Relaxed point defects in Cu2InAlSe3S (P1)

Each is one defect in a periodic cell, named by the atoms that it adds and removes. Nearby atoms may have rearranged, and its site needn't be the most stable one. Unless it was free, the lattice is the bulk crystal's, which may come from another functional.

Al in place of one Se atom (Al7Cu12In6S6Se17, charge -2, atomic moments summing to 0.5 μB), relaxed in r2SCAN:
48
Lattice="-2.8523 8.4152 -5.608 2.8134 -8.4603 -5.61 -11.2391 -0.0007 -0.0001" pbc="T T T"
S -10.016 1.342 -10.008
Se -1.299 -1.709 -9.857
Se -7.068 -1.623 -9.946
In -2.866 0.349 -9.029
Cu 0.141 -3.092 -8.525
Cu -5.589 -2.98 -8.5
In -8.584 -0.07 -8.512
Cu -11.261 2.586 -8.53
Cu -6.102 3.053 -8.181
Se -4.249 -1.412 -7.239
Se -7.099 -4.286 -7.11
Se -1.272 -4.333 -7.037
Se -9.952 -1.652 -6.954
Se -1.374 1.328 -6.965
Se -9.983 4.015 -7.017
Se -7.109 1.304 -6.864
Se -4.398 4.072 -6.887
Cu -2.671 -2.652 -5.894
Al -5.791 -5.841 -5.819
Al -5.651 -0.263 -5.68
Al -0.106 -0.156 -5.669
Al -11.333 5.443 -5.68
Cu -2.961 -8.288 -5.61
Cu -2.802 2.717 -5.593
Cu -2.89 8.354 -5.634
Cu -8.365 -2.86 -5.535
Cu -8.512 2.819 -5.513
Al -5.706 5.578 -5.524
Al -0.297 -5.966 -5.36
Al -3.849 -4.528 -4.928
S -2.43 -6.329 -4.473
S -6.795 -1.706 -4.356
S -1.501 -1.414 -4.35
S -1.479 4.156 -4.399
Se 1.364 -4.459 -4.337
Se -9.806 1.083 -4.321
Se -4.226 1.172 -4.341
S -7.128 4.217 -4.326
Cu -8.315 -0.535 -3.173
In -0.099 -2.904 -2.884
Cu -2.826 -0.225 -2.902
In -11.392 2.626 -2.923
In -5.74 2.713 -2.869
In -5.119 -3.304 -2.823
Se -7.344 1.086 -1.646
Se -9.773 -1.453 -1.426
Se -1.644 1.22 -1.337
Se -4.213 -1.344 -1.214

Al in place of one Cu atom (Al7Cu11In6S6Se18, charge +2), loosely relaxed in r2SCAN:
48
Lattice="-2.8523 8.4152 -5.608 2.8134 -8.4603 -5.61 -11.2391 -0.0007 -0.0001" pbc="T T T"
Cu -0.057 -0.008 -11.167
Se -1.43 -1.657 -9.967
Se -7.054 -1.638 -9.983
S -4.382 1.371 -9.968
S -9.994 1.406 -9.895
Cu -5.632 -3.003 -8.565
Cu -0.019 -3.041 -8.575
In -3.008 -0.162 -8.578
Cu -5.647 2.617 -8.571
Al -11.326 2.665 -8.512
In -8.496 -0.168 -8.42
Se -7.042 -4.226 -7.002
Se -1.396 -4.247 -6.993
Se -10.045 -1.656 -6.995
Se -4.409 -1.617 -6.992
Se -7.022 1.395 -7.006
Se -1.438 1.356 -7.023
Se -10.033 4.04 -7.022
Se -4.438 4.003 -7.011
Al -0.16 -5.824 -5.694
Al -5.724 -5.707 -5.684
Al -5.743 -0.122 -5.65
Al -5.79 5.464 -5.65
Cu -2.817 -8.434 -5.62
Cu -8.413 -2.801 -5.603
Cu -2.81 -2.819 -5.616
Al -0.076 -0.164 -5.618
Cu -8.44 2.773 -5.605
Cu -2.874 2.819 -5.603
Al -11.455 5.512 -5.618
Se -4.199 -4.418 -4.36
S -7.148 -1.388 -4.356
S -1.523 -1.407 -4.376
S -7.176 4.2 -4.354
S -1.547 4.185 -4.362
Se 1.374 -4.41 -4.325
Se -9.846 1.224 -4.349
Se -4.22 1.211 -4.346
In -5.654 -2.811 -2.965
Cu -8.425 -0.15 -2.957
Cu -2.814 -0.191 -2.955
In -11.365 2.744 -2.878
In -5.745 2.745 -2.886
In -0.167 -2.786 -2.798
Se -9.813 -1.353 -1.366
Se -4.206 -1.405 -1.375
Se -7.228 1.232 -1.376
Se -1.579 1.202 -1.388

In in place of one S atom (Al6Cu12In7S5Se18, charge +1), relaxed in r2SCAN:
48
Lattice="-2.8523 8.4152 -5.608 2.8134 -8.4603 -5.61 -11.2391 -0.0007 -0.0001" pbc="T T T"
In -11.05 1.361 -10.024
S -4.364 1.369 -9.976
Se -1.535 -1.767 -9.901
Se -6.984 -1.7 -9.871
In -8.332 0.393 -8.944
Cu 0.114 -2.946 -8.489
In -3.03 -0.138 -8.502
Cu -5.598 2.613 -8.526
Cu -5.665 -3.158 -8.42
Cu -11.793 3.106 -8.227
Se -9.855 -1.337 -7.257
Se -1.387 -4.17 -7.039
Se -4.441 -1.645 -6.969
Se -1.511 1.347 -6.978
Se -6.989 1.435 -6.954
Se -4.373 4.03 -6.99
Se -10.038 4.052 -6.994
Se -6.97 -4.415 -6.781
Cu -8.433 -2.667 -5.788
Al -0.202 -5.713 -5.665
Al -5.769 -0.125 -5.662
Al -0.018 -0.122 -5.745
Al -5.844 5.402 -5.666
Cu -2.769 -2.757 -5.627
Cu -8.46 2.789 -5.603
Cu -2.819 2.844 -5.558
Al -11.352 5.527 -5.579
Cu -8.438 8.328 -5.578
Al -5.462 -5.916 -5.474
Se 1.318 -4.219 -4.466
S -7.152 -1.407 -4.377
S -1.451 -1.354 -4.44
Se -9.833 1.226 -4.353
Se -4.22 1.208 -4.38
Se -4.084 -4.342 -4.315
S -7.203 4.174 -4.32
S -1.496 4.224 -4.322
Cu -2.832 -0.225 -3.05
Cu -8.39 -0.126 -2.983
In -5.721 -2.858 -2.933
In -11.286 2.773 -2.874
In -5.689 2.762 -2.913
In -0.155 -2.752 -2.842
Se -1.727 1.302 -1.515
Se -4.164 -1.441 -1.427
Se -9.766 -1.342 -1.359
Se -7.091 1.172 -1.416
Cu -0.526 -0.452 -0.43

In in place of one S atom (Al6Cu12In7S5Se18, charge +3), relaxed in r2SCAN:
48
Lattice="-2.8523 8.4152 -5.608 2.8134 -8.4603 -5.61 -11.2391 -0.0007 -0.0001" pbc="T T T"
Cu -5.655 -0.046 -11.21
In -10.495 1.462 -10.138
S -4.361 1.351 -9.955
Se -1.471 -1.746 -9.878
Se -7.037 -1.622 -9.939
Cu -5.598 -2.984 -8.567
Cu 0.005 -3.093 -8.513
In -3.009 -0.146 -8.51
Cu -5.613 2.591 -8.542
In -8.509 -0.145 -8.403
Cu -11.625 2.91 -8.24
Se -7.058 -4.153 -7.025
Se -1.411 -4.245 -6.962
Se -10.053 -1.651 -7.006
Se -1.464 1.29 -6.987
Se -7.002 1.395 -6.988
Se -9.996 4.035 -6.966
Se -4.395 3.989 -7.002
Se -4.396 -1.652 -6.948
Al -5.474 -5.496 -5.895
Al -5.788 5.433 -5.673
Al -0.161 -5.763 -5.616
Cu -2.775 -2.796 -5.565
Cu -8.444 -2.735 -5.607
Al -0.1 -0.164 -5.616
Al -5.728 -0.137 -5.636
Cu -8.4 2.781 -5.603
Cu -2.823 2.775 -5.615
Al -11.379 5.48 -5.606
Se 1.428 -4.366 -4.395
Se -9.817 1.208 -4.376
S -1.541 4.19 -4.361
Se -4.151 -4.389 -4.303
S -7.129 -1.386 -4.342
S -1.489 -1.413 -4.32
Se -4.159 1.189 -4.343
S -7.155 4.191 -4.338
Cu -8.396 -0.114 -2.977
In -11.304 2.758 -2.961
In -5.709 -2.83 -2.89
Cu -2.792 -0.196 -2.921
In -5.667 2.746 -2.931
In -0.102 -2.852 -2.833
Se -9.742 -1.383 -1.391
Se -4.18 -1.406 -1.365
Se -7.161 1.226 -1.408
Se -1.559 1.292 -1.379
Cu -0.376 -0.424 -0.318

In in place of one S atom (Al6Cu12In7S5Se18, charge -1), loosely relaxed in r2SCAN:
48
Lattice="-2.8523 8.4152 -5.608 2.8134 -8.4603 -5.61 -11.2391 -0.0007 -0.0001" pbc="T T T"
S -4.318 1.364 -9.986
Se -1.518 -1.818 -9.918
Se -7.168 -1.423 -9.902
Cu -5.59 -2.801 -8.725
Cu -5.635 2.619 -8.611
Cu 0.105 -2.996 -8.492
In -2.902 -0.106 -8.549
In -8.857 0.215 -8.429
Cu -11.615 2.845 -8.092
Se -6.931 -4.069 -7.188
Se -4.401 4.022 -7.054
Se -1.348 -4.251 -6.995
Se -4.382 -1.576 -7.013
Se -6.981 1.411 -6.99
Se -9.976 -1.667 -6.86
Se -10.021 4.112 -6.942
Se -1.51 1.273 -6.844
Al -0.081 -5.838 -5.709
Al -5.736 -5.625 -5.721
Al -5.763 -0.113 -5.682
Al -5.825 5.402 -5.691
Cu -2.837 -8.425 -5.603
Cu -8.3 -2.858 -5.612
Cu -2.756 -2.786 -5.649
Al -0.098 -0.218 -5.582
Cu -8.457 2.759 -5.624
Cu -2.863 2.878 -5.585
Al -11.369 5.622 -5.584
In -7.696 -6.938 -4.627
Se -9.693 -4.559 -4.402
Se -4.125 -4.342 -4.404
Se -4.254 1.229 -4.389
S -7.212 4.2 -4.376
S -1.503 4.251 -4.37
S -7.121 -1.386 -4.334
S -1.505 -1.443 -4.316
Se -9.848 1.213 -4.342
Cu -2.958 -0.272 -3.055
In -5.681 -2.884 -2.948
In 0.008 -2.904 -2.933
Cu -8.399 -0.122 -2.927
In -11.306 2.807 -2.877
In -5.718 2.791 -2.923
Se -1.719 1.218 -1.635
Se -4.233 -1.425 -1.369
Se -9.853 -1.336 -1.371
Se -7.155 1.299 -1.42
Cu -0.456 -0.296 -0.245

In in place of one S atom (Al6Cu12In7S5Se18, charge -3), relaxed in r2SCAN:
48
Lattice="-2.8523 8.4152 -5.608 2.8134 -8.4603 -5.61 -11.2391 -0.0007 -0.0001" pbc="T T T"
Cu -5.703 0.047 -11.135
Se -1.513 -1.749 -9.898
Se -7.367 -1.307 -9.917
S -4.301 1.404 -9.913
Cu -5.738 -2.671 -8.804
In -2.885 -0.057 -8.48
Cu -5.638 2.624 -8.516
Cu 0.071 -2.969 -8.439
In -9.047 0.301 -8.241
Cu -10.876 2.262 -8.111
Se -6.871 -4.091 -7.212
Se -4.435 -1.552 -7.036
Se -1.356 -4.237 -6.942
Se -7.02 1.391 -6.924
Se -1.426 1.353 -6.854
Se -4.453 4.05 -6.943
Se -9.985 4.123 -6.841
Se -9.988 -1.701 -6.716
Al -5.575 -5.638 -5.782
Cu -2.756 -2.705 -5.664
Al -11.486 5.654 -5.665
Al -5.757 -0.109 -5.634
Cu -2.83 2.928 -5.56
Al -5.835 5.443 -5.645
Cu -8.258 -2.989 -5.534
Al -0.181 -0.199 -5.501
Cu -8.444 2.774 -5.525
Al 0.038 -5.565 -5.383
In -7.415 -7.199 -4.952
Se -9.014 -5.036 -4.397
Se -4.086 -4.308 -4.372
Se -4.231 1.258 -4.406
S -7.098 -1.405 -4.311
S -1.638 -1.311 -4.262
Se -9.881 1.22 -4.271
S -7.248 4.282 -4.319
S -1.501 4.275 -4.305
In -0.202 -3.409 -3.518
In -5.653 2.87 -2.963
In -5.692 -2.913 -2.887
Cu -8.478 -0.219 -2.869
Cu -2.996 -0.138 -2.908
In -11.363 2.778 -2.777
Se -10.005 -1.725 -1.714
Se -7.062 1.281 -1.527
Se -1.794 1.303 -1.453
Se -4.277 -1.397 -1.312
Cu -0.352 -0.473 -0.412

In in place of one S atom (Al6Cu12In7S5Se18, charge +2, atomic moments summing to 0.7 μB), loosely relaxed in r2SCAN:
48
Lattice="-2.8523 8.4152 -5.608 2.8134 -8.4603 -5.61 -11.2391 -0.0007 -0.0001" pbc="T T T"
In -10.382 1.487 -10.148
S -4.357 1.353 -9.957
Se -1.458 -1.74 -9.874
Se -7.064 -1.563 -9.939
Cu -5.558 -2.901 -8.641
Cu -5.638 2.588 -8.556
Cu 0.037 -3.075 -8.497
In -2.996 -0.137 -8.507
In -8.655 -0.101 -8.41
Cu -11.625 2.881 -8.221
Se -7.034 -4.065 -7.142
Se -1.405 -4.251 -6.963
Se -1.458 1.271 -6.954
Se -7.005 1.356 -6.996
Se -9.997 4.028 -6.96
Se -4.401 3.982 -7.016
Se -10.031 -1.704 -6.91
Se -4.374 -1.645 -6.947
Al -5.608 -5.498 -5.918
Al -5.773 5.433 -5.67
Cu -2.813 -8.447 -5.609
Al -0.152 -5.769 -5.62
Cu -8.371 -2.791 -5.572
Cu -2.772 -2.815 -5.553
Al -0.095 -0.199 -5.598
Al -5.734 -0.142 -5.642
Cu -8.396 2.766 -5.611
Cu -2.828 2.778 -5.614
Al -11.355 5.5 -5.593
Se 1.442 -4.403 -4.38
Se -9.827 1.206 -4.367
S -7.144 4.191 -4.352
S -1.538 4.202 -4.371
Se -4.19 -4.418 -4.344
S -7.109 -1.395 -4.316
S -1.492 -1.431 -4.295
Se -4.173 1.188 -4.339
Cu -8.395 -0.115 -2.968
In -5.691 -2.861 -2.887
Cu -2.812 -0.204 -2.922
In -5.679 2.745 -2.921
In -11.304 2.775 -2.95
In -0.078 -2.869 -2.836
Se -9.746 -1.382 -1.383
Se -4.187 -1.414 -1.355
Se -7.178 1.256 -1.407
Se -1.577 1.291 -1.405
Cu -0.383 -0.396 -0.317

In in place of one S atom (Al6Cu12In7S5Se18, charge -2, atomic moments summing to 0.6 μB), loosely relaxed in r2SCAN:
48
Lattice="-2.8523 8.4152 -5.608 2.8134 -8.4603 -5.61 -11.2391 -0.0007 -0.0001" pbc="T T T"
Cu -5.71 0.034 -11.11
Se -1.479 -1.688 -9.894
Se -7.37 -1.327 -9.915
S -4.303 1.408 -9.912
Cu -5.718 -2.665 -8.803
In -2.906 -0.043 -8.455
Cu -5.639 2.617 -8.511
Cu 0.065 -2.957 -8.442
In -9.035 0.265 -8.227
Cu -10.887 2.238 -8.128
Se -6.895 -4.073 -7.237
Se -4.428 -1.565 -7.026
Se -1.354 -4.229 -6.935
Se -7.026 1.384 -6.928
Se -4.463 4.042 -6.932
Se -9.97 4.089 -6.851
Se -1.425 1.351 -6.846
Se -9.996 -1.704 -6.711
Al -5.576 -5.626 -5.923
Al -11.466 5.617 -5.663
Cu -2.791 -2.745 -5.631
Al -5.754 -0.116 -5.632
Cu -2.836 2.917 -5.556
Al -5.808 5.47 -5.639
Cu -8.26 -2.98 -5.531
Al -0.186 -0.204 -5.49
Cu -8.409 2.792 -5.511
Al 0.021 -5.543 -5.359
In -7.431 -7.145 -4.973
Se -9.039 -5.003 -4.374
Se -4.153 -4.388 -4.382
Se -4.212 1.24 -4.391
S -7.093 -1.414 -4.312
S -1.66 -1.317 -4.261
Se -9.867 1.217 -4.282
S -7.203 4.299 -4.3
S -1.519 4.278 -4.31
In -0.251 -3.39 -3.484
In -5.625 2.861 -2.963
In -5.688 -2.912 -2.885
Cu -8.468 -0.215 -2.883
Cu -2.966 -0.136 -2.866
In -11.357 2.787 -2.831
Se -9.973 -1.702 -1.691
Se -7.05 1.261 -1.535
Se -1.757 1.332 -1.43
Se -4.278 -1.397 -1.299
Cu -0.404 -0.472 -0.502

In in place of one Se atom (Al6Cu12In7S6Se17, charge +1), loosely relaxed in r2SCAN:
48
Lattice="-2.8523 8.4152 -5.608 2.8134 -8.4603 -5.61 -11.2391 -0.0007 -0.0001" pbc="T T T"
Cu -0.077 -0.07 -11.185
S -4.513 1.371 -10.151
Se -7.063 -1.674 -9.952
Se -1.496 -1.63 -9.958
S -9.989 1.358 -9.974
Cu -11.121 2.896 -8.797
Cu -0.026 -2.995 -8.623
In -2.98 0.155 -8.602
Cu -5.665 2.552 -8.604
Cu -5.59 -3.013 -8.548
In -8.549 -0.118 -8.495
Se -4.346 -1.571 -7.067
Se -7.012 -4.213 -6.971
Se -1.416 -4.212 -7.05
Se -10.078 -1.587 -7
Se -7.029 1.347 -7.006
Se -10.057 3.94 -6.966
Se -4.471 3.988 -7.041
In -1.37 1.651 -6.875
Al -5.727 -5.766 -5.668
Al -0.211 -5.791 -5.727
Al -5.724 -0.195 -5.698
Cu -8.496 -2.816 -5.608
Cu -2.831 -2.798 -5.627
Cu -8.437 2.728 -5.585
Al -11.396 5.472 -5.639
Al -5.796 5.485 -5.635
Al -11.211 -0.097 -5.44
Cu -3.111 3.074 -5.338
Se -4.196 -4.427 -4.382
Se 1.298 -4.405 -4.39
S -7.118 -1.464 -4.376
S -1.508 -1.415 -4.361
S -7.169 4.184 -4.368
Se -4.214 1.179 -4.349
S -1.486 4.179 -4.301
Se -9.675 1.188 -4.163
In -5.709 -2.938 -2.925
In -0.134 -2.85 -2.854
Cu -8.324 -0.307 -2.873
Cu -2.794 -0.214 -2.937
In -5.755 2.747 -2.887
In -11.296 2.697 -2.809
Se -4.219 -1.46 -1.429
Se -9.821 -1.433 -1.356
Se -7.208 1.215 -1.397
Se -1.599 1.202 -1.383
Cu -5.693 -0.108 -0.077

In in place of one Se atom (Al6Cu12In7S6Se17, charge +3), relaxed in r2SCAN:
48
Lattice="-2.8523 8.4152 -5.608 2.8134 -8.4603 -5.61 -11.2391 -0.0007 -0.0001" pbc="T T T"
Se -1.417 -1.551 -10.009
S -4.354 1.325 -9.991
Se -7.044 -1.697 -9.906
S -10.042 1.355 -9.74
Cu -0.072 -2.918 -8.556
Cu -5.661 -3.118 -8.506
Cu -11.396 2.65 -8.461
In -8.53 -0.174 -8.446
In -2.903 -0.128 -8.446
Cu -5.366 2.419 -8.358
Se -7.063 -4.329 -6.952
Se -1.432 -4.279 -6.989
Se -4.455 -1.656 -6.978
Se -7.043 1.405 -7.008
Se -10.062 4.028 -7.03
Se -4.424 4.091 -7.005
Se -10.035 -1.634 -6.947
Se -1.471 1.389 -6.932
Al -6.46 -6.468 -6.137
Cu -2.551 -2.527 -5.847
Cu -8.333 -8.307 -5.664
Al -11.398 5.517 -5.659
Al -0.075 -5.766 -5.625
Cu -8.436 -2.827 -5.551
Al -5.751 -0.107 -5.624
Al -0.088 -0.087 -5.638
Cu -2.897 2.818 -5.59
Cu -8.484 2.861 -5.638
Al -5.785 5.528 -5.632
Cu -8.445 8.29 -5.535
In -3.781 -4.542 -4.599
S -7.164 -1.37 -4.354
S -7.18 4.236 -4.372
S -1.64 4.295 -4.401
Se 1.387 -4.404 -4.32
S -1.489 -1.324 -4.307
Se -4.238 1.229 -4.323
Se -9.829 1.289 -4.349
In -11.451 2.844 -3.011
In -5.804 2.757 -2.954
In -5.757 -2.824 -2.883
In -0.073 -2.826 -2.89
Cu -8.404 -0.069 -2.936
Cu -2.826 -0.131 -2.919
Se -9.79 -1.35 -1.4
Se -4.188 -1.391 -1.411
Se -1.563 1.271 -1.422
Se -7.136 1.26 -1.24

In in place of one Se atom (Al6Cu12In7S6Se17, charge -1), loosely relaxed in r2SCAN:
48
Lattice="-2.8523 8.4152 -5.608 2.8134 -8.4603 -5.61 -11.2391 -0.0007 -0.0001" pbc="T T T"
Se -1.428 -1.691 -9.979
Se -7.084 -1.644 -9.962
S -10.082 1.295 -9.985
S -4.25 1.247 -9.943
Cu -5.685 -3.037 -8.554
Cu 0.034 -3.023 -8.604
Cu -11.255 2.623 -8.564
In -8.596 -0.09 -8.547
In -2.858 -0.217 -8.437
Cu -5.247 2.421 -8.347
Se -1.357 -4.296 -7.073
Se -7.03 1.43 -7.093
Se -10.042 4.066 -7.061
Se -7.02 -4.303 -6.971
Se -10.056 -1.595 -7.018
Se -1.428 1.396 -7.004
Se -4.419 -1.681 -6.945
Se -4.379 4.057 -6.886
Cu -2.507 -2.616 -5.77
Cu -8.454 -2.838 -5.67
Al -5.818 -0.13 -5.675
Al -0.081 -0.059 -5.663
Cu -8.476 2.866 -5.667
Al -11.385 5.463 -5.709
Al -5.859 5.52 -5.654
Cu -2.846 -8.401 -5.598
Al -5.708 -5.825 -5.561
Al -0.099 -5.804 -5.645
Cu -2.836 2.758 -5.545
S -7.241 -1.349 -4.453
In -3.695 -4.53 -4.437
Se 1.384 -4.42 -4.368
Se -4.281 1.188 -4.357
Se -9.819 1.276 -4.381
S -1.517 4.203 -4.385
S -1.455 -1.268 -4.323
S -7.184 4.201 -4.345
In -5.621 -2.951 -3.199
Cu -8.497 -0.211 -2.993
In -0.159 -2.901 -2.93
Cu -2.909 -0.214 -2.902
In -5.818 2.694 -2.876
In -11.342 2.773 -2.895
Se -7.268 1.118 -1.455
Se -9.858 -1.441 -1.428
Se -1.605 1.226 -1.439
Se -4.285 -1.403 -1.34
Cu -0.055 -0.031 -0.06

In in place of one Se atom (Al6Cu12In7S6Se17, charge -3), relaxed in r2SCAN:
48
Lattice="-2.8523 8.4152 -5.608 2.8134 -8.4603 -5.61 -11.2391 -0.0007 -0.0001" pbc="T T T"
Cu -5.683 0.033 -11.142
Se -7.037 -1.698 -10.004
Se -1.491 -1.573 -10.022
S -10.033 1.377 -9.968
S -4.349 1.487 -10.002
Cu 0.323 -2.682 -8.853
Cu -5.56 -3.046 -8.647
In -9.039 -0.614 -8.623
In -2.96 -0.02 -8.516
Cu -5.793 2.502 -8.502
Cu -11.227 2.425 -8.381
Se -7.254 1.112 -7.167
Se -4.406 -1.607 -7.052
Se -9.975 4.01 -7.075
Se -6.835 -4.32 -6.982
Se -4.529 3.995 -7.022
Se -0.878 -3.695 -6.902
Se -1.553 1.403 -6.883
In -10.021 -1.957 -6.44
Al -5.833 -0.134 -5.712
Cu -8.401 2.693 -5.715
Al -11.318 5.469 -5.747
Al -5.699 -5.932 -5.637
Al -0.059 -5.571 -5.629
Cu -2.796 -2.78 -5.624
Al -5.84 5.445 -5.621
Al -0.32 -0.156 -5.51
Cu -3.021 2.804 -5.531
Cu -8.175 -3.177 -5.409
S -1.491 4.185 -4.483
Se -4.182 -4.453 -4.411
S -7.172 4.117 -4.435
S -7.101 -1.495 -4.343
Se -9.944 1.264 -4.334
Se -4.471 1.262 -4.338
Se 1.457 -4.544 -4.089
S -1.76 -1.339 -4.146
Cu -8.52 -0.232 -3.075
In -0.203 -2.878 -2.914
In -5.594 -2.84 -2.894
Cu -3.043 0.014 -2.893
In -11.321 2.864 -2.85
In -5.732 2.964 -2.439
Se -9.876 -1.449 -1.423
Se -1.642 1.358 -1.411
Se -4.21 -1.364 -1.274
Se -7.347 0.971 -1.344
Cu -0.04 0.074 -0.074

In in place of one Se atom (Al6Cu12In7S6Se17, charge +2, atomic moments summing to 0.7 μB), relaxed in r2SCAN:
48
Lattice="-2.8523 8.4152 -5.608 2.8134 -8.4603 -5.61 -11.2391 -0.0007 -0.0001" pbc="T T T"
Cu -5.634 -0.139 -11.117
Se -1.42 -1.568 -10.008
S -4.298 1.301 -9.964
Se -7.055 -1.681 -9.898
S -10.039 1.369 -9.75
Cu -0.041 -2.917 -8.565
Cu -5.663 -3.106 -8.506
Cu -11.382 2.669 -8.454
In -8.532 -0.157 -8.438
In -2.89 -0.155 -8.433
Cu -5.347 2.408 -8.361
Se -7.067 -4.331 -6.951
Se -1.384 -4.277 -7.02
Se -4.458 -1.66 -6.955
Se -7.039 1.422 -7.012
Se -10.06 4.059 -7.02
Se -4.435 4.091 -6.994
Se -10.041 -1.62 -6.944
Se -1.465 1.387 -6.934
Al -6.431 -6.466 -6.145
Cu -2.539 -2.557 -5.857
Cu -8.336 -8.309 -5.66
Al -11.385 5.515 -5.671
Al -5.814 5.553 -5.651
Al -0.074 -5.772 -5.622
Al -5.78 -0.108 -5.611
Al -0.098 -0.084 -5.626
Cu -2.898 2.819 -5.59
Cu -8.484 2.875 -5.638
Cu -8.434 -2.814 -5.546
In -3.801 -4.581 -4.575
S -7.175 4.238 -4.363
S -1.624 4.298 -4.41
Se 1.388 -4.398 -4.321
S -7.198 -1.329 -4.344
S -1.501 -1.332 -4.308
Se -4.243 1.225 -4.324
Se -9.846 1.302 -4.35
In -5.697 -2.911 -3.019
In -11.46 2.845 -3.007
In -0.085 -2.832 -2.885
Cu -2.852 -0.157 -2.903
Cu -8.427 -0.041 -2.925
In -5.791 2.766 -2.935
Se -9.799 -1.356 -1.398
Se -4.248 -1.397 -1.398
Se -1.568 1.266 -1.423
Se -7.136 1.232 -1.269

In in place of one Se atom (Al6Cu12In7S6Se17, charge -2, atomic moments summing to 0.6 μB), relaxed in r2SCAN:
48
Lattice="-2.8523 8.4152 -5.608 2.8134 -8.4603 -5.61 -11.2391 -0.0007 -0.0001" pbc="T T T"
Cu -5.681 0.015 -11.169
Se -7.044 -1.678 -10
Se -1.488 -1.589 -10.031
S -10.045 1.382 -9.97
S -4.345 1.452 -10.006
Cu 0.332 -2.692 -8.871
Cu -5.576 -3.027 -8.632
In -9.016 -0.553 -8.601
In -2.949 -0.04 -8.512
Cu -5.78 2.491 -8.526
Cu -11.233 2.474 -8.407
Se -7.236 1.133 -7.158
Se -9.975 4.007 -7.067
Se -6.906 -4.272 -6.965
Se -0.933 -3.792 -6.967
Se -4.396 -1.611 -7.037
Se -4.53 3.971 -7.023
Se -1.474 1.348 -6.904
In -10.094 -2.001 -6.474
Al -5.811 -0.117 -5.719
Cu -8.385 2.706 -5.716
Al -11.313 5.473 -5.738
Al -5.729 -5.891 -5.627
Al -0.077 -5.615 -5.64
Cu -2.771 -2.789 -5.631
Cu -2.98 2.768 -5.58
Al -5.845 5.435 -5.635
Al -0.263 -0.134 -5.418
Cu -8.185 -3.186 -5.284
S -1.495 4.171 -4.51
Se -4.179 -4.446 -4.414
S -7.187 4.133 -4.418
S -7.107 -1.439 -4.327
Se -9.909 1.297 -4.3
Se -4.442 1.27 -4.347
Se 1.408 -4.521 -4.098
S -1.738 -1.347 -4.15
Cu -8.511 -0.202 -3.031
In -5.624 -2.874 -2.913
In -0.218 -2.862 -2.855
Cu -3.033 0.005 -2.907
In -11.356 2.868 -2.849
In -5.737 2.941 -2.509
Se -9.857 -1.434 -1.413
Se -1.638 1.332 -1.412
Se -4.23 -1.389 -1.324
Se -7.336 1.041 -1.336
Cu -0.039 0.062 -0.067

In in place of one Cu atom (Al6Cu11In7S6Se18, charge +2), relaxed in r2SCAN:
48
Lattice="-2.8523 8.4152 -5.608 2.8134 -8.4603 -5.61 -11.2391 -0.0007 -0.0001" pbc="T T T"
Se -7.041 -1.629 -9.966
S -4.385 1.372 -9.97
S -9.892 1.43 -9.872
Se -1.556 -1.714 -9.82
Cu -5.64 -3.011 -8.562
Cu -5.637 2.623 -8.559
Cu 0.026 -3.051 -8.517
Cu -11.273 2.646 -8.537
In -8.474 -0.155 -8.399
In -3.038 0.006 -8.388
Se -7.022 -4.219 -6.971
Se -1.426 -4.242 -7.001
Se -10.043 -1.62 -6.985
Se -4.438 -1.62 -6.99
Se -7.014 1.402 -6.982
Se -1.4 1.403 -6.986
Se -10.021 4.016 -7.004
Se -4.424 4 -6.979
Al -5.678 -5.713 -5.678
Al -5.845 5.434 -5.692
Cu -2.816 -8.441 -5.609
Al -0.182 -5.714 -5.605
Cu -8.448 -2.804 -5.595
Cu -2.841 -2.811 -5.612
Al -5.764 -0.141 -5.633
Al -0.146 -0.14 -5.649
Cu -8.443 2.809 -5.609
Cu -2.834 2.796 -5.598
Al -11.341 5.434 -5.607
Se 1.411 -4.428 -4.36
S -1.544 -1.414 -4.371
Se -9.847 1.209 -4.376
Se -4.233 1.211 -4.359
S -1.55 4.211 -4.359
Se -4.201 -4.402 -4.335
S -7.153 -1.413 -4.349
S -7.174 4.199 -4.337
In -0.193 -2.953 -2.97
Cu -2.878 -0.23 -2.996
Cu -8.39 -0.098 -2.998
In -11.267 2.823 -2.956
In -5.723 -2.863 -2.902
In -5.74 2.733 -2.896
Se -9.73 -1.521 -1.517
Se -1.699 1.33 -1.526
Se -4.216 -1.403 -1.379
Se -7.206 1.227 -1.383
In -0.06 -0.049 -0.04

In in place of one Cu atom (Al6Cu11In7S6Se18, charge +1, atomic moments summing to 0.7 μB), relaxed in r2SCAN:
48
Lattice="-2.8523 8.4152 -5.608 2.8134 -8.4603 -5.61 -11.2391 -0.0007 -0.0001" pbc="T T T"
In -0.087 -0.044 -11.14
Se -7.049 -1.633 -9.967
S -4.376 1.368 -9.972
Se -1.655 -1.841 -9.789
S -9.736 1.608 -9.766
Cu -5.646 -3.026 -8.566
Cu -5.629 2.627 -8.565
Cu 0.022 -3.062 -8.524
Cu -11.311 2.667 -8.527
In -8.475 -0.116 -8.433
In -3.02 -0.052 -8.434
Se -7.017 -4.231 -6.971
Se -1.45 -4.214 -6.992
Se -10.033 -1.607 -7.012
Se -4.457 -1.614 -6.994
Se -6.994 1.388 -6.985
Se -1.423 1.383 -7.004
Se -10.013 4.001 -6.998
Se -4.425 4.001 -6.978
Al -5.614 -5.665 -5.651
Al -0.195 -5.731 -5.654
Al -0.135 -0.134 -5.66
Al -5.891 5.388 -5.667
Cu -2.814 -8.449 -5.605
Cu -8.457 -2.813 -5.605
Cu -2.825 -2.746 -5.621
Al -5.765 -0.142 -5.631
Cu -8.468 2.75 -5.633
Cu -2.829 2.799 -5.597
Al -11.344 5.449 -5.648
Se 1.389 -4.45 -4.39
S -7.155 -1.416 -4.359
S -1.507 -1.406 -4.364
Se -9.865 1.207 -4.353
Se -4.235 1.205 -4.362
S -1.536 4.228 -4.376
Se -4.134 -4.334 -4.334
S -7.232 4.133 -4.341
Cu -2.883 -0.254 -3.005
Cu -8.388 -0.105 -2.992
In -0.154 -2.951 -2.949
In -5.732 -2.87 -2.903
In -5.733 2.74 -2.895
In -11.311 2.811 -2.925
Se -1.757 1.344 -1.571
Se -9.709 -1.535 -1.544
Se -4.218 -1.421 -1.377
Se -7.199 1.232 -1.378
